Relaxed structures: I4/mcm Hf2Si(211) on I4/mcm Hf2Ge(211)

1 cell of Hf2Si(211) on 1 of Hf2Ge(211), with [1-1-1] along [1-1-1]; the film is strained by +1.6% and +0.6% in the plane and −0.4% along its normal. The learned potential PET-MAD placed the film on the substrate, for up to three pairs of terminations. DFT then relaxed up to 6 Å on each side of the interface, with the rest of the substrate held and the rest of the film rigid, and the same atoms of each slab alone.

The interface (10 Ge, 40 Hf and 10 Si atoms), relaxed in r2SCAN+rVV10:
60
Lattice="5.3415 0 0 -1.4598 8.2919 0 0 0 38.4" pbc="T T F"
Ge 4.646 1.463 7.046
Hf 1.855 5.146 7.541
Hf -0.924 7.273 7.803
Hf 1.877 1.94 7.911
Hf 4.424 3.979 8.233
Ge 1.787 7.856 8.267
Ge 0.473 5.925 9.759
Hf 4.656 1.394 9.966
Hf 1.859 3.535 10.293
Hf 3.136 6.423 10.429
Hf 1.835 0.246 10.728
Ge 4.529 4.028 11.03
Ge 3.235 2.13 12.296
Hf 0.602 5.916 12.539
Hf 3.152 8.032 12.849
Hf 0.564 2.624 13.026
Hf 3.114 4.74 13.336
Ge 1.941 0.235 13.579
Ge -0.815 6.635 14.864
Hf 3.356 2.121 15.101
Hf 0.568 4.245 15.414
Hf 1.856 7.122 15.588
Hf 0.527 0.957 15.899
Ge 3.233 4.734 16.144
Ge 1.942 2.842 17.429
Hf -0.702 6.631 17.678
Hf 3.326 0.448 17.988
Hf 4.614 3.333 18.147
Hf 1.829 5.47 18.478
Ge 0.638 0.929 18.721
Si 3.223 7.332 19.998
Hf 2.062 2.871 20.231
Hf -0.714 4.983 20.537
Hf 0.572 7.826 20.698
Hf 4.587 1.678 21.024
Si 1.957 5.468 21.251
Si 0.661 3.582 22.519
Hf 3.364 7.376 22.758
Hf 2.05 1.216 23.078
Hf 3.334 4.059 23.219
Hf 0.564 6.197 23.55
Si 4.724 1.695 23.784
Si 1.968 8.099 25.048
Hf 0.787 3.599 25.287
Hf 3.353 5.73 25.604
Hf 0.762 0.291 25.759
Hf 3.329 2.422 26.075
Si 0.687 6.214 26.315
Si -0.61 4.331 27.566
Hf 2.074 8.127 27.858
Hf 0.795 1.961 28.172
Hf 2.063 4.809 28.298
Hf -0.719 6.961 28.599
Si 3.47 2.46 28.821
Si 2.133 0.511 30.235
Hf -0.509 4.393 30.325
Hf 4.835 1.071 30.739
Hf 2.058 6.462 30.673
Hf 2.09 3.171 31.006
Si -0.675 6.964 31.381

The slab of I4/mcm Hf2Ge(211) alone (10 Ge and 20 Hf atoms), relaxed in r2SCAN+rVV10:
30
Lattice="5.3415 0 0 -1.4598 8.2919 0 0 0 25.6" pbc="T T F"
Ge 4.646 1.463 6.904
Hf 1.855 5.146 7.399
Hf -0.924 7.273 7.661
Hf 1.877 1.94 7.769
Hf 4.424 3.979 8.091
Ge 1.787 7.856 8.125
Ge 0.473 5.925 9.617
Hf 4.656 1.394 9.824
Hf 1.859 3.535 10.151
Hf 3.136 6.423 10.286
Hf 1.835 0.246 10.585
Ge 4.529 4.028 10.888
Ge 3.235 2.13 12.154
Hf 0.602 5.916 12.397
Hf 3.152 8.032 12.707
Hf 0.564 2.624 12.884
Hf 3.114 4.74 13.194
Ge 1.941 0.235 13.437
Ge -0.824 6.623 14.706
Hf 3.342 2.111 15.009
Hf 0.575 4.24 15.312
Hf 1.841 7.109 15.434
Hf 0.527 0.963 15.775
Ge 3.233 4.719 15.978
Ge 1.911 2.794 17.467
Hf -0.734 6.657 17.494
Hf 3.278 0.428 17.822
Hf 4.606 3.366 17.954
Hf 1.87 5.537 18.187
Ge 0.475 0.839 18.69

The strained slab of I4/mcm Hf2Si(211) alone (20 Hf and 10 Si atoms), relaxed in r2SCAN+rVV10:
30
Lattice="5.3415 0 0 -1.4598 8.2919 0 0 0 25.6" pbc="T T F"
Si 3.372 7.406 7.098
Hf 2.038 2.841 7.484
Hf -0.684 4.95 7.71
Hf 0.611 7.865 7.817
Hf 4.65 1.663 8.162
Si 1.999 5.537 8.262
Si 0.66 3.591 9.665
Hf 3.375 7.388 9.884
Hf 2.079 1.24 10.194
Hf 3.332 4.073 10.309
Hf 0.581 6.215 10.63
Si 4.744 1.719 10.914
Si 1.977 8.118 12.166
Hf 0.796 3.618 12.405
Hf 3.362 5.749 12.722
Hf 0.771 0.311 12.877
Hf 3.338 2.441 13.193
Si 0.696 6.233 13.433
Si -0.6 4.35 14.684
Hf 2.083 8.146 14.976
Hf 0.804 1.98 15.29
Hf 2.072 4.828 15.416
Hf -0.709 6.98 15.717
Si 3.479 2.479 15.939
Si 2.142 0.53 17.352
Hf -0.499 4.412 17.443
Hf 2.067 6.481 17.791
Hf 4.844 1.09 17.857
Hf 2.099 3.19 18.124
Si -0.666 6.983 18.499
